Relaxed crystal structures

SbC2N2H5F6 (P21/c), relaxed in r2SCAN+rVV10:
{"group": "P2_1/c", "cell": {"a": 7.505, "b": 9.325, "c": 9.805, "beta": 99.55}, "sites": [["Sb", "4e", 0.2127, 0.178, 0.4383], ["C", "4e", 0.2621, 0.7179, 0.8046], ["C", "4e", 0.3127, 0.6452, 0.6861], ["N", "4e", 0.3071, 0.6268, 0.3024], ["N", "4e", 0.3555, 0.5882, 0.5927], ["H", "4e", 0.1179, 0.7057, 0.8052], ["H", "4e", 0.2107, 0.5706, 0.2376], ["H", "4e", 0.3171, 0.5864, 0.402], ["H", "4e", 0.3355, 0.6704, 0.8991], ["H", "4e", 0.4297, 0.6109, 0.2716], ["F", "4e", 0.0026, 0.2477, 0.4979], ["F", "4e", 0.0688, 0.0811, 0.2886], ["F", "4e", 0.2145, 0.157, 0.8267], ["F", "4e", 0.209, 0.0096, 0.546], ["F", "4e", 0.3621, 0.2323, 0.088], ["F", "4e", 0.4237, 0.1063, 0.3767]]}

CoSb3C8N8H20F24 (P1), relaxed in r2SCAN+rVV10:
{"group": "P1", "cell": {"a": 7.429, "b": 9.309, "c": 9.746, "alpha": 90.08, "beta": 100.11, "gamma": 90.51}, "sites": [["Co", "1a", 0.2121, 0.1761, 0.4332], ["Sb", "1a", 0.7888, 0.8222, 0.5625], ["Sb", "1a", 0.7882, 0.6778, 0.0604], ["Sb", "1a", 0.2122, 0.3187, 0.9382], ["C", "1a", 0.2602, 0.7165, 0.8043], ["C", "1a", 0.7509, 0.2827, 0.1987], ["C", "1a", 0.7204, 0.2163, 0.6848], ["C", "1a", 0.2655, 0.7842, 0.3065], ["C", "1a", 0.3127, 0.6429, 0.6865], ["C", "1a", 0.6929, 0.3566, 0.3141], ["C", "1a", 0.6832, 0.1433, 0.8082], ["C", "1a", 0.3186, 0.8576, 0.1885], ["N", "1a", 0.3072, 0.628, 0.3027], ["N", "1a", 0.6808, 0.3721, 0.6927], ["N", "1a", 0.7018, 0.1276, 0.2002], ["N", "1a", 0.3044, 0.8727, 0.8011], ["N", "1a", 0.3572, 0.5856, 0.5936], ["N", "1a", 0.6432, 0.4142, 0.4048], ["N", "1a", 0.6495, 0.0872, 0.9058], ["N", "1a", 0.3628, 0.914, 0.0947], ["H", "1a", 0.1143, 0.7023, 0.8035], ["H", "1a", 0.8983, 0.2938, 0.2057], ["H", "1a", 0.8631, 0.2029, 0.6738], ["H", "1a", 0.1198, 0.7976, 0.3057], ["H", "1a", 0.2079, 0.5735, 0.2358], ["H", "1a", 0.7841, 0.4257, 0.7567], ["H", "1a", 0.7944, 0.0722, 0.2704], ["H", "1a", 0.2026, 0.9282, 0.7394], ["H", "1a", 0.3165, 0.5866, 0.4025], ["H", "1a", 0.6662, 0.4147, 0.593], ["H", "1a", 0.697, 0.0855, 0.1011], ["H", "1a", 0.3202, 0.9133, 0.9018], ["H", "1a", 0.3344, 0.6708, 0.9006], ["H", "1a", 0.6833, 0.3295, 0.1009], ["H", "1a", 0.6329, 0.1708, 0.593], ["H", "1a", 0.34, 0.8311, 0.4028], ["H", "1a", 0.4306, 0.6114, 0.2722], ["H", "1a", 0.5612, 0.3888, 0.7291], ["H", "1a", 0.5742, 0.1131, 0.2248], ["H", "1a", 0.4252, 0.8901, 0.7663], ["F", "1a", 0.0068, 0.2347, 0.4785], ["F", "1a", 1.0074, 0.7617, 0.5075], ["F", "1a", 1.0033, 0.7463, 0.0037], ["F", "1a", 0.0048, 0.2433, 1.0006], ["F", "1a", 0.0875, 0.0782, 0.2937], ["F", "1a", 0.9287, 0.9235, 0.7148], ["F", "1a", 0.9307, 0.5807, 0.213], ["F", "1a", 0.0605, 0.4117, 0.7875], ["F", "1a", 0.2186, 0.1538, 0.8263], ["F", "1a", 0.7903, 0.8437, 0.1728], ["F", "1a", 0.7931, 0.6561, 0.6742], ["F", "1a", 0.2138, 0.3256, 0.3267], ["F", "1a", 0.2093, 0.0252, 0.5385], ["F", "1a", 0.7853, 0.9909, 0.4541], ["F", "1a", 0.7904, 0.5085, 0.9527], ["F", "1a", 0.2053, 0.4872, 0.0464], ["F", "1a", 0.3713, 0.2347, 0.0881], ["F", "1a", 0.6403, 0.7679, 0.9082], ["F", "1a", 0.6455, 0.7275, 0.4095], ["F", "1a", 0.3356, 0.2715, 0.5728], ["F", "1a", 0.4191, 0.1156, 0.3871], ["F", "1a", 0.5708, 0.8861, 0.6204], ["F", "1a", 0.5728, 0.6078, 0.1198], ["F", "1a", 0.4203, 0.3967, 0.8734]]}

FeSb3C8N8H20F24 (P1), relaxed in r2SCAN+rVV10:
{"group": "P1", "cell": {"a": 7.448, "b": 9.296, "c": 9.762, "alpha": 89.99, "beta": 100.12, "gamma": 90.41}, "sites": [["Fe", "1a", 0.2129, 0.1757, 0.4348], ["Sb", "1a", 0.788, 0.823, 0.5626], ["Sb", "1a", 0.7875, 0.6775, 0.0609], ["Sb", "1a", 0.2123, 0.3201, 0.9387], ["C", "1a", 0.2595, 0.7179, 0.8042], ["C", "1a", 0.7512, 0.282, 0.1991], ["C", "1a", 0.7234, 0.2176, 0.6869], ["C", "1a", 0.2642, 0.7828, 0.3066], ["C", "1a", 0.3121, 0.6441, 0.6868], ["C", "1a", 0.6943, 0.3556, 0.3149], ["C", "1a", 0.6846, 0.1439, 0.8094], ["C", "1a", 0.3164, 0.8567, 0.1887], ["N", "1a", 0.3072, 0.6266, 0.3033], ["N", "1a", 0.6813, 0.3733, 0.6938], ["N", "1a", 0.7006, 0.127, 0.1993], ["N", "1a", 0.3047, 0.874, 0.8013], ["N", "1a", 0.3567, 0.5865, 0.5943], ["N", "1a", 0.6463, 0.4132, 0.406], ["N", "1a", 0.6499, 0.0871, 0.9063], ["N", "1a", 0.3598, 0.914, 0.0952], ["H", "1a", 0.1138, 0.7045, 0.8031], ["H", "1a", 0.8983, 0.2921, 0.2058], ["H", "1a", 0.8665, 0.2052, 0.678], ["H", "1a", 0.1188, 0.7955, 0.3059], ["H", "1a", 0.2091, 0.5715, 0.2364], ["H", "1a", 0.7823, 0.4277, 0.7587], ["H", "1a", 0.7903, 0.0703, 0.2705], ["H", "1a", 0.2059, 0.93, 0.7369], ["H", "1a", 0.3163, 0.5851, 0.4029], ["H", "1a", 0.6683, 0.4158, 0.5942], ["H", "1a", 0.6983, 0.0852, 0.1006], ["H", "1a", 0.3167, 0.915, 0.9013], ["H", "1a", 0.3329, 0.6716, 0.9004], ["H", "1a", 0.684, 0.3301, 0.1018], ["H", "1a", 0.6387, 0.1714, 0.5946], ["H", "1a", 0.3381, 0.8299, 0.4026], ["H", "1a", 0.4308, 0.6106, 0.2734], ["H", "1a", 0.5605, 0.389, 0.7282], ["H", "1a", 0.5718, 0.1133, 0.221], ["H", "1a", 0.4274, 0.8905, 0.7696], ["F", "1a", 0.0121, 0.2357, 0.4838], ["F", "1a", 1.0046, 0.761, 0.5064], ["F", "1a", 1.0007, 0.7471, 0.0032], ["F", "1a", 0.0053, 0.245, 1.001], ["F", "1a", 0.0841, 0.0799, 0.2955], ["F", "1a", 0.929, 0.9243, 0.7137], ["F", "1a", 0.931, 0.5803, 0.2128], ["F", "1a", 0.0611, 0.413, 0.7879], ["F", "1a", 0.2186, 0.1547, 0.8277], ["F", "1a", 0.7887, 0.8433, 0.1731], ["F", "1a", 0.7925, 0.657, 0.6749], ["F", "1a", 0.2125, 0.3269, 0.3281], ["F", "1a", 0.2118, 0.0232, 0.5402], ["F", "1a", 0.7839, 0.992, 0.4539], ["F", "1a", 0.7902, 0.5082, 0.9532], ["F", "1a", 0.2054, 0.4892, 0.0461], ["F", "1a", 0.3708, 0.236, 0.089], ["F", "1a", 0.6385, 0.7675, 0.9091], ["F", "1a", 0.6434, 0.7285, 0.4107], ["F", "1a", 0.3418, 0.2685, 0.5738], ["F", "1a", 0.4151, 0.1142, 0.3842], ["F", "1a", 0.5717, 0.888, 0.6214], ["F", "1a", 0.5736, 0.6067, 0.1209], ["F", "1a", 0.4201, 0.3973, 0.8739]]}

FeSb3C8N8H20F24 (P1), relaxed in HSE06+D3:
{"group": "P1", "cell": {"a": 7.661, "b": 9.287, "c": 10.201, "alpha": 89.95, "beta": 95.67, "gamma": 91.06}, "sites": [["Fe", "1a", 0.2333, 0.1725, 0.4336], ["Sb", "1a", 0.775, 0.8228, 0.5558], ["Sb", "1a", 0.7702, 0.6782, 0.0553], ["Sb", "1a", 0.2404, 0.3211, 0.9402], ["C", "1a", 0.2418, 0.7149, 0.7851], ["C", "1a", 0.7767, 0.2836, 0.2141], ["C", "1a", 0.7393, 0.2139, 0.7038], ["C", "1a", 0.2583, 0.7859, 0.2873], ["C", "1a", 0.2681, 0.6485, 0.6602], ["C", "1a", 0.7473, 0.3516, 0.3377], ["C", "1a", 0.7251, 0.1488, 0.8317], ["C", "1a", 0.2857, 0.8515, 0.1618], ["N", "1a", 0.2948, 0.6303, 0.2875], ["N", "1a", 0.7079, 0.37, 0.707], ["N", "1a", 0.7105, 0.1334, 0.2091], ["N", "1a", 0.2905, 0.8693, 0.7862], ["N", "1a", 0.2905, 0.5963, 0.5619], ["N", "1a", 0.7226, 0.4048, 0.435], ["N", "1a", 0.7119, 0.0982, 0.9325], ["N", "1a", 0.3083, 0.9035, 0.0631], ["H", "1a", 0.1053, 0.7029, 0.8049], ["H", "1a", 0.9162, 0.2849, 0.2019], ["H", "1a", 0.8695, 0.1964, 0.6732], ["H", "1a", 0.1237, 0.801, 0.309], ["H", "1a", 0.2022, 0.5753, 0.2271], ["H", "1a", 0.8041, 0.4226, 0.7662], ["H", "1a", 0.7835, 0.0692, 0.2741], ["H", "1a", 0.2008, 0.9278, 0.7286], ["H", "1a", 0.2932, 0.5927, 0.3833], ["H", "1a", 0.7081, 0.4091, 0.6116], ["H", "1a", 0.7145, 0.0947, 0.1142], ["H", "1a", 0.2958, 0.9065, 0.8824], ["H", "1a", 0.3239, 0.6619, 0.8629], ["H", "1a", 0.7076, 0.3425, 0.1334], ["H", "1a", 0.642, 0.1644, 0.6319], ["H", "1a", 0.3454, 0.838, 0.3644], ["H", "1a", 0.4154, 0.611, 0.2563], ["H", "1a", 0.5897, 0.3914, 0.7416], ["H", "1a", 0.5829, 0.1273, 0.2314], ["H", "1a", 0.4116, 0.8857, 0.7534], ["F", "1a", 0.068, 0.2297, 0.5232], ["F", "1a", 0.9554, 0.7574, 0.461], ["F", "1a", 0.95, 0.7608, -0.0336], ["F", "1a", 0.0681, 0.2325, 1.0323], ["F", "1a", 0.0786, 0.0834, 0.3233], ["F", "1a", 0.9415, 0.9193, 0.6765], ["F", "1a", 0.9376, 0.5998, 0.1837], ["F", "1a", 0.0661, 0.3907, 0.8121], ["F", "1a", 0.2595, 0.1546, 0.8379], ["F", "1a", 0.7613, 0.8446, 0.1596], ["F", "1a", 0.7926, 0.658, 0.6639], ["F", "1a", 0.213, 0.3265, 0.3365], ["F", "1a", 0.2547, 0.0163, 0.5284], ["F", "1a", 0.7555, 0.993, 0.4543], ["F", "1a", 0.7776, 0.5054, 0.9583], ["F", "1a", 0.2249, 0.4943, 0.0351], ["F", "1a", 0.4199, 0.2597, 0.0658], ["F", "1a", 0.5984, 0.7489, 0.9283], ["F", "1a", 0.6041, 0.7323, 0.4373], ["F", "1a", 0.3892, 0.259, 0.5423], ["F", "1a", 0.4007, 0.1117, 0.342], ["F", "1a", 0.595, 0.8927, 0.6532], ["F", "1a", 0.5905, 0.592, 0.1469], ["F", "1a", 0.4128, 0.4132, 0.8449]]}

WSb3C8N8H20F24 (P1), relaxed in r2SCAN+rVV10:
{"group": "P1", "cell": {"a": 7.477, "b": 9.294, "c": 9.835, "alpha": 90.04, "beta": 99.18, "gamma": 90.45}, "sites": [["W", "1a", 0.212, 0.181, 0.4394], ["Sb", "1a", 0.789, 0.8235, 0.5609], ["Sb", "1a", 0.7868, 0.6777, 0.061], ["Sb", "1a", 0.2127, 0.321, 0.941], ["C", "1a", 0.2607, 0.7154, 0.8031], ["C", "1a", 0.7375, 0.2822, 0.1973], ["C", "1a", 0.7365, 0.2173, 0.6957], ["C", "1a", 0.2629, 0.7848, 0.3035], ["C", "1a", 0.3105, 0.6425, 0.6845], ["C", "1a", 0.6837, 0.3538, 0.3152], ["C", "1a", 0.6854, 0.145, 0.8145], ["C", "1a", 0.3133, 0.8562, 0.1842], ["N", "1a", 0.3062, 0.6288, 0.3022], ["N", "1a", 0.6932, 0.3732, 0.6979], ["N", "1a", 0.6933, 0.1258, 0.1982], ["N", "1a", 0.3075, 0.8712, 0.8014], ["N", "1a", 0.3522, 0.5852, 0.5908], ["N", "1a", 0.6383, 0.4098, 0.4081], ["N", "1a", 0.6423, 0.0886, 0.9082], ["N", "1a", 0.3558, 0.9117, 0.0897], ["H", "1a", 0.1159, 0.7031, 0.8043], ["H", "1a", 0.8824, 0.2964, 0.1977], ["H", "1a", 0.881, 0.205, 0.6942], ["H", "1a", 0.1185, 0.7973, 0.3052], ["H", "1a", 0.2086, 0.5721, 0.2386], ["H", "1a", 0.7912, 0.4295, 0.7614], ["H", "1a", 0.7944, 0.0696, 0.2574], ["H", "1a", 0.2114, 0.9275, 0.7373], ["H", "1a", 0.3162, 0.5892, 0.4017], ["H", "1a", 0.6824, 0.4131, 0.5985], ["H", "1a", 0.6769, 0.0872, 0.0979], ["H", "1a", 0.3177, 0.9116, 0.9008], ["H", "1a", 0.3337, 0.6676, 0.8968], ["H", "1a", 0.6653, 0.3298, 0.1032], ["H", "1a", 0.6622, 0.1693, 0.602], ["H", "1a", 0.3376, 0.8335, 0.3967], ["H", "1a", 0.4286, 0.6123, 0.2704], ["H", "1a", 0.571, 0.3893, 0.7302], ["H", "1a", 0.5743, 0.1074, 0.2353], ["H", "1a", 0.4305, 0.8872, 0.7701], ["F", "1a", 0.0089, 0.2607, 0.5034], ["F", "1a", 0.9999, 0.7542, 0.5011], ["F", "1a", 0.9976, 0.7489, 0.0007], ["F", "1a", 0.0019, 0.2503, 1.0016], ["F", "1a", 0.0699, 0.0831, 0.2888], ["F", "1a", 0.933, 0.9199, 0.7109], ["F", "1a", 0.9304, 0.5822, 0.2105], ["F", "1a", 0.0688, 0.4163, 0.7914], ["F", "1a", 0.2146, 0.1547, 0.8305], ["F", "1a", 0.7845, 0.8435, 0.172], ["F", "1a", 0.7851, 0.6573, 0.6712], ["F", "1a", 0.2023, 0.3427, 0.3229], ["F", "1a", 0.2161, 0.0121, 0.5476], ["F", "1a", 0.7958, 0.9934, 0.4553], ["F", "1a", 0.7915, 0.5084, 0.9543], ["F", "1a", 0.2081, 0.4909, 0.0469], ["F", "1a", 0.3626, 0.2335, 0.0901], ["F", "1a", 0.6374, 0.766, 0.912], ["F", "1a", 0.6395, 0.7338, 0.4115], ["F", "1a", 0.3596, 0.264, 0.5935], ["F", "1a", 0.4189, 0.102, 0.3724], ["F", "1a", 0.5774, 0.8944, 0.6229], ["F", "1a", 0.5753, 0.6047, 0.1236], ["F", "1a", 0.4239, 0.394, 0.8779]]}

MnSb3C8N8H20F24 (P1), relaxed in r2SCAN+rVV10:
{"group": "P1", "cell": {"a": 7.434, "b": 9.297, "c": 9.764, "alpha": 89.96, "beta": 99.9, "gamma": 90.51}, "sites": [["Mn", "1a", 0.2136, 0.1759, 0.4346], ["Sb", "1a", 0.7894, 0.823, 0.5623], ["Sb", "1a", 0.7879, 0.6775, 0.061], ["Sb", "1a", 0.2128, 0.3205, 0.9386], ["C", "1a", 0.2604, 0.7183, 0.8041], ["C", "1a", 0.7488, 0.2821, 0.1989], ["C", "1a", 0.7255, 0.2176, 0.6871], ["C", "1a", 0.2647, 0.7839, 0.3069], ["C", "1a", 0.3136, 0.6447, 0.6868], ["C", "1a", 0.6888, 0.3546, 0.3141], ["C", "1a", 0.6848, 0.144, 0.8093], ["C", "1a", 0.3169, 0.8575, 0.1886], ["N", "1a", 0.3065, 0.6276, 0.3034], ["N", "1a", 0.6833, 0.3733, 0.6938], ["N", "1a", 0.7005, 0.1265, 0.1988], ["N", "1a", 0.3062, 0.8743, 0.8014], ["N", "1a", 0.3586, 0.5871, 0.5943], ["N", "1a", 0.6384, 0.4116, 0.4047], ["N", "1a", 0.6488, 0.0875, 0.9059], ["N", "1a", 0.3602, 0.9144, 0.0947], ["H", "1a", 0.1144, 0.705, 0.8027], ["H", "1a", 0.8961, 0.2939, 0.2064], ["H", "1a", 0.869, 0.2052, 0.6788], ["H", "1a", 0.1193, 0.7974, 0.3069], ["H", "1a", 0.2069, 0.5726, 0.238], ["H", "1a", 0.785, 0.428, 0.7575], ["H", "1a", 0.7945, 0.0701, 0.2667], ["H", "1a", 0.2089, 0.9303, 0.7359], ["H", "1a", 0.3171, 0.5864, 0.4033], ["H", "1a", 0.6686, 0.4154, 0.5941], ["H", "1a", 0.694, 0.0861, 0.0992], ["H", "1a", 0.3163, 0.9155, 0.9011], ["H", "1a", 0.3331, 0.6719, 0.9003], ["H", "1a", 0.6822, 0.3298, 0.1015], ["H", "1a", 0.6416, 0.1714, 0.5946], ["H", "1a", 0.3394, 0.8309, 0.4025], ["H", "1a", 0.4292, 0.6109, 0.2717], ["H", "1a", 0.5628, 0.3889, 0.7293], ["H", "1a", 0.5741, 0.1108, 0.2253], ["H", "1a", 0.4302, 0.8906, 0.7712], ["F", "1a", 0.0115, 0.2359, 0.485], ["F", "1a", 1.006, 0.7591, 0.5065], ["F", "1a", 1.0023, 0.747, 0.0038], ["F", "1a", 0.0048, 0.2452, 1.0007], ["F", "1a", 0.0827, 0.0799, 0.295], ["F", "1a", 0.9304, 0.9237, 0.7135], ["F", "1a", 0.9303, 0.5801, 0.2131], ["F", "1a", 0.0624, 0.4144, 0.7883], ["F", "1a", 0.2184, 0.1559, 0.8263], ["F", "1a", 0.7886, 0.8431, 0.1732], ["F", "1a", 0.7914, 0.6572, 0.6747], ["F", "1a", 0.2141, 0.328, 0.328], ["F", "1a", 0.2121, 0.0222, 0.54], ["F", "1a", 0.7895, 0.9916, 0.4535], ["F", "1a", 0.791, 0.5084, 0.9534], ["F", "1a", 0.2061, 0.4889, 0.0466], ["F", "1a", 0.3706, 0.235, 0.0877], ["F", "1a", 0.6399, 0.7677, 0.9094], ["F", "1a", 0.6443, 0.7288, 0.4107], ["F", "1a", 0.3444, 0.2684, 0.574], ["F", "1a", 0.4171, 0.114, 0.3823], ["F", "1a", 0.573, 0.8897, 0.6205], ["F", "1a", 0.573, 0.6067, 0.1208], ["F", "1a", 0.4215, 0.3979, 0.874]]}

CrSb3C8N8H20F24 (P1), relaxed in r2SCAN+rVV10:
{"group": "P1", "cell": {"a": 7.447, "b": 9.306, "c": 9.75, "alpha": 90.12, "beta": 99.88, "gamma": 90.31}, "sites": [["Cr", "1a", 0.2134, 0.1777, 0.4354], ["Sb", "1a", 0.7883, 0.8226, 0.5623], ["Sb", "1a", 0.7878, 0.6781, 0.0609], ["Sb", "1a", 0.2129, 0.3198, 0.9384], ["C", "1a", 0.2605, 0.7163, 0.8041], ["C", "1a", 0.7465, 0.2824, 0.1985], ["C", "1a", 0.7273, 0.2168, 0.6883], ["C", "1a", 0.2643, 0.7855, 0.306], ["C", "1a", 0.3123, 0.6422, 0.6861], ["C", "1a", 0.6909, 0.357, 0.3146], ["C", "1a", 0.6846, 0.144, 0.8103], ["C", "1a", 0.316, 0.8583, 0.1873], ["N", "1a", 0.3066, 0.6293, 0.3026], ["N", "1a", 0.6854, 0.3725, 0.6943], ["N", "1a", 0.698, 0.1272, 0.201], ["N", "1a", 0.3047, 0.8723, 0.8006], ["N", "1a", 0.3559, 0.5842, 0.593], ["N", "1a", 0.6431, 0.4153, 0.4059], ["N", "1a", 0.6469, 0.0883, 0.9067], ["N", "1a", 0.3592, 0.9142, 0.093], ["H", "1a", 0.1151, 0.7027, 0.804], ["H", "1a", 0.8931, 0.2933, 0.2029], ["H", "1a", 0.8709, 0.2038, 0.6812], ["H", "1a", 0.1192, 0.7989, 0.3063], ["H", "1a", 0.2079, 0.5744, 0.2363], ["H", "1a", 0.7859, 0.427, 0.7592], ["H", "1a", 0.7953, 0.0711, 0.2662], ["H", "1a", 0.2048, 0.9277, 0.7372], ["H", "1a", 0.3163, 0.5881, 0.4024], ["H", "1a", 0.6732, 0.4145, 0.5945], ["H", "1a", 0.6858, 0.086, 0.1009], ["H", "1a", 0.3178, 0.9134, 0.9009], ["H", "1a", 0.3347, 0.6705, 0.9], ["H", "1a", 0.6774, 0.3291, 0.1014], ["H", "1a", 0.645, 0.1704, 0.5952], ["H", "1a", 0.3394, 0.8327, 0.4015], ["H", "1a", 0.4297, 0.6126, 0.2716], ["H", "1a", 0.5641, 0.3887, 0.7281], ["H", "1a", 0.575, 0.1124, 0.2331], ["H", "1a", 0.4265, 0.8891, 0.7675], ["F", "1a", 0.0112, 0.2418, 0.4859], ["F", "1a", 1.0054, 0.7595, 0.5065], ["F", "1a", 1.0015, 0.747, 0.0033], ["F", "1a", 0.0042, 0.2463, 0.9998], ["F", "1a", 0.0806, 0.0829, 0.2945], ["F", "1a", 0.9288, 0.9223, 0.7146], ["F", "1a", 0.9307, 0.5812, 0.213], ["F", "1a", 0.0639, 0.4141, 0.7877], ["F", "1a", 0.218, 0.1548, 0.8262], ["F", "1a", 0.7882, 0.8439, 0.1733], ["F", "1a", 0.7903, 0.6565, 0.6737], ["F", "1a", 0.2154, 0.3281, 0.3278], ["F", "1a", 0.2104, 0.0246, 0.5408], ["F", "1a", 0.7882, 0.9915, 0.4548], ["F", "1a", 0.7911, 0.5088, 0.9532], ["F", "1a", 0.2064, 0.4887, 0.0465], ["F", "1a", 0.3684, 0.2342, 0.0887], ["F", "1a", 0.6396, 0.768, 0.9092], ["F", "1a", 0.6438, 0.7296, 0.4098], ["F", "1a", 0.3467, 0.2655, 0.5775], ["F", "1a", 0.4171, 0.1127, 0.3804], ["F", "1a", 0.5715, 0.8889, 0.6208], ["F", "1a", 0.5734, 0.6076, 0.1208], ["F", "1a", 0.4222, 0.3958, 0.8748]]}

MoSb3C8N8H20F24 (P1), relaxed in r2SCAN+rVV10:
{"group": "P1", "cell": {"a": 7.48, "b": 9.31, "c": 9.804, "alpha": 90.18, "beta": 99.34, "gamma": 90.19}, "sites": [["Mo", "1a", 0.213, 0.1806, 0.4387], ["Sb", "1a", 0.788, 0.8224, 0.5616], ["Sb", "1a", 0.7873, 0.6784, 0.0616], ["Sb", "1a", 0.2132, 0.3208, 0.9399], ["C", "1a", 0.2616, 0.7152, 0.8043], ["C", "1a", 0.7376, 0.2832, 0.197], ["C", "1a", 0.7368, 0.2167, 0.6947], ["C", "1a", 0.2633, 0.7862, 0.3047], ["C", "1a", 0.3112, 0.6421, 0.6852], ["C", "1a", 0.6841, 0.3561, 0.3147], ["C", "1a", 0.6858, 0.1449, 0.8138], ["C", "1a", 0.3137, 0.8576, 0.1853], ["N", "1a", 0.3061, 0.6303, 0.3023], ["N", "1a", 0.6937, 0.3725, 0.6973], ["N", "1a", 0.6946, 0.1271, 0.1997], ["N", "1a", 0.3063, 0.8709, 0.8019], ["N", "1a", 0.3527, 0.5847, 0.5913], ["N", "1a", 0.6385, 0.4131, 0.4074], ["N", "1a", 0.6425, 0.0892, 0.9078], ["N", "1a", 0.3563, 0.9127, 0.0908], ["H", "1a", 0.1171, 0.7024, 0.806], ["H", "1a", 0.8823, 0.2972, 0.1971], ["H", "1a", 0.8811, 0.2037, 0.6931], ["H", "1a", 0.119, 0.7994, 0.3064], ["H", "1a", 0.2083, 0.5746, 0.2377], ["H", "1a", 0.792, 0.4283, 0.7611], ["H", "1a", 0.7979, 0.0718, 0.258], ["H", "1a", 0.2077, 0.9267, 0.7393], ["H", "1a", 0.3161, 0.5901, 0.4019], ["H", "1a", 0.6828, 0.4126, 0.5977], ["H", "1a", 0.6756, 0.0876, 0.0994], ["H", "1a", 0.3189, 0.9113, 0.9019], ["H", "1a", 0.3359, 0.6681, 0.8983], ["H", "1a", 0.6646, 0.3295, 0.1022], ["H", "1a", 0.662, 0.1691, 0.6006], ["H", "1a", 0.3386, 0.8341, 0.3985], ["H", "1a", 0.4285, 0.6134, 0.2706], ["H", "1a", 0.5718, 0.3891, 0.7297], ["H", "1a", 0.5776, 0.1091, 0.2395], ["H", "1a", 0.4277, 0.8876, 0.7686], ["F", "1a", 0.0028, 0.2549, 0.4969], ["F", "1a", 1.0005, 0.754, 0.5031], ["F", "1a", 0.9987, 0.7483, 0.0022], ["F", "1a", 0.0027, 0.2507, 1.0004], ["F", "1a", 0.0692, 0.0828, 0.2893], ["F", "1a", 0.9308, 0.9189, 0.7128], ["F", "1a", 0.9308, 0.5823, 0.2116], ["F", "1a", 0.069, 0.4167, 0.7902], ["F", "1a", 0.215, 0.1551, 0.8283], ["F", "1a", 0.7854, 0.8439, 0.1733], ["F", "1a", 0.785, 0.6566, 0.672], ["F", "1a", 0.2106, 0.3397, 0.3235], ["F", "1a", 0.2103, 0.0154, 0.5472], ["F", "1a", 0.7939, 0.9914, 0.4558], ["F", "1a", 0.7917, 0.5094, 0.9541], ["F", "1a", 0.2087, 0.4901, 0.0471], ["F", "1a", 0.3633, 0.2326, 0.0892], ["F", "1a", 0.6384, 0.7675, 0.912], ["F", "1a", 0.6401, 0.7324, 0.4111], ["F", "1a", 0.3596, 0.264, 0.592], ["F", "1a", 0.4248, 0.1063, 0.3745], ["F", "1a", 0.575, 0.8929, 0.6226], ["F", "1a", 0.5753, 0.6065, 0.1232], ["F", "1a", 0.4242, 0.3936, 0.8773]]}

TiSb3C8N8H20F24 (P1), relaxed in r2SCAN+rVV10:
{"group": "P1", "cell": {"a": 7.485, "b": 9.25, "c": 9.926, "alpha": 90.28, "beta": 99.26, "gamma": 89.98}, "sites": [["Ti", "1a", 0.2408, 0.1843, 0.417], ["Sb", "1a", 0.7809, 0.819, 0.5591], ["Sb", "1a", 0.7771, 0.6768, 0.06], ["Sb", "1a", 0.22, 0.3233, 0.9385], ["C", "1a", 0.2459, 0.7141, 0.7941], ["C", "1a", 0.757, 0.2856, 0.1986], ["C", "1a", 0.7455, 0.2155, 0.7085], ["C", "1a", 0.2631, 0.7897, 0.3025], ["C", "1a", 0.3039, 0.6411, 0.679], ["C", "1a", 0.7696, 0.3466, 0.3345], ["C", "1a", 0.6841, 0.1409, 0.8206], ["C", "1a", 0.3009, 0.857, 0.1785], ["N", "1a", 0.3021, 0.632, 0.3008], ["N", "1a", 0.6945, 0.3706, 0.7069], ["N", "1a", 0.7168, 0.1285, 0.1984], ["N", "1a", 0.2935, 0.8704, 0.7952], ["N", "1a", 0.3536, 0.5854, 0.588], ["N", "1a", 0.779, 0.3966, 0.4419], ["N", "1a", 0.6371, 0.0819, 0.9104], ["N", "1a", 0.3335, 0.9082, 0.08], ["H", "1a", 0.1003, 0.7024, 0.7901], ["H", "1a", 0.8846, 0.3017, 0.1611], ["H", "1a", 0.892, 0.2063, 0.718], ["H", "1a", 0.1219, 0.8058, 0.3134], ["H", "1a", 0.1997, 0.5769, 0.241], ["H", "1a", 0.7465, 0.4234, 0.7958], ["H", "1a", 0.829, 0.0727, 0.244], ["H", "1a", 0.1993, 0.9289, 0.7315], ["H", "1a", 0.3157, 0.5932, 0.3999], ["H", "1a", 0.7431, 0.4184, 0.6263], ["H", "1a", 0.6828, 0.093, 0.0982], ["H", "1a", 0.3011, 0.9099, 0.8943], ["H", "1a", 0.3137, 0.6655, 0.8884], ["H", "1a", 0.6493, 0.3401, 0.1306], ["H", "1a", 0.6843, 0.1666, 0.6119], ["H", "1a", 0.3487, 0.8386, 0.3902], ["H", "1a", 0.4208, 0.6126, 0.2647], ["H", "1a", 0.5563, 0.3806, 0.6891], ["H", "1a", 0.61, 0.1062, 0.2484], ["H", "1a", 0.4179, 0.8862, 0.7671], ["F", "1a", 0.0368, 0.1989, 0.5255], ["F", "1a", 0.9975, 0.7539, 0.5043], ["F", "1a", 0.9767, 0.7544, -0.0085], ["F", "1a", 0.011, 0.2445, 0.9948], ["F", "1a", 0.081, 0.0817, 0.2902], ["F", "1a", 0.9187, 0.9257, 0.7041], ["F", "1a", 0.9336, 0.5927, 0.2087], ["F", "1a", 0.0726, 0.4171, 0.7909], ["F", "1a", 0.2312, 0.158, 0.8278], ["F", "1a", 0.7628, 0.8452, 0.1657], ["F", "1a", 0.7863, 0.6581, 0.6765], ["F", "1a", 0.1889, 0.3513, 0.3289], ["F", "1a", 0.2014, 0.0276, 0.546], ["F", "1a", 0.7762, 0.9826, 0.4459], ["F", "1a", 0.7947, 0.5019, 0.9619], ["F", "1a", 0.2044, 0.4918, 0.046], ["F", "1a", 0.3702, 0.2378, 0.0883], ["F", "1a", 0.6151, 0.7513, 0.9113], ["F", "1a", 0.6392, 0.7151, 0.416], ["F", "1a", 0.3851, 0.2689, 0.5616], ["F", "1a", 0.4342, 0.1039, 0.3576], ["F", "1a", 0.5645, 0.8883, 0.6165], ["F", "1a", 0.5771, 0.5954, 0.1307], ["F", "1a", 0.4282, 0.4017, 0.8787]]}
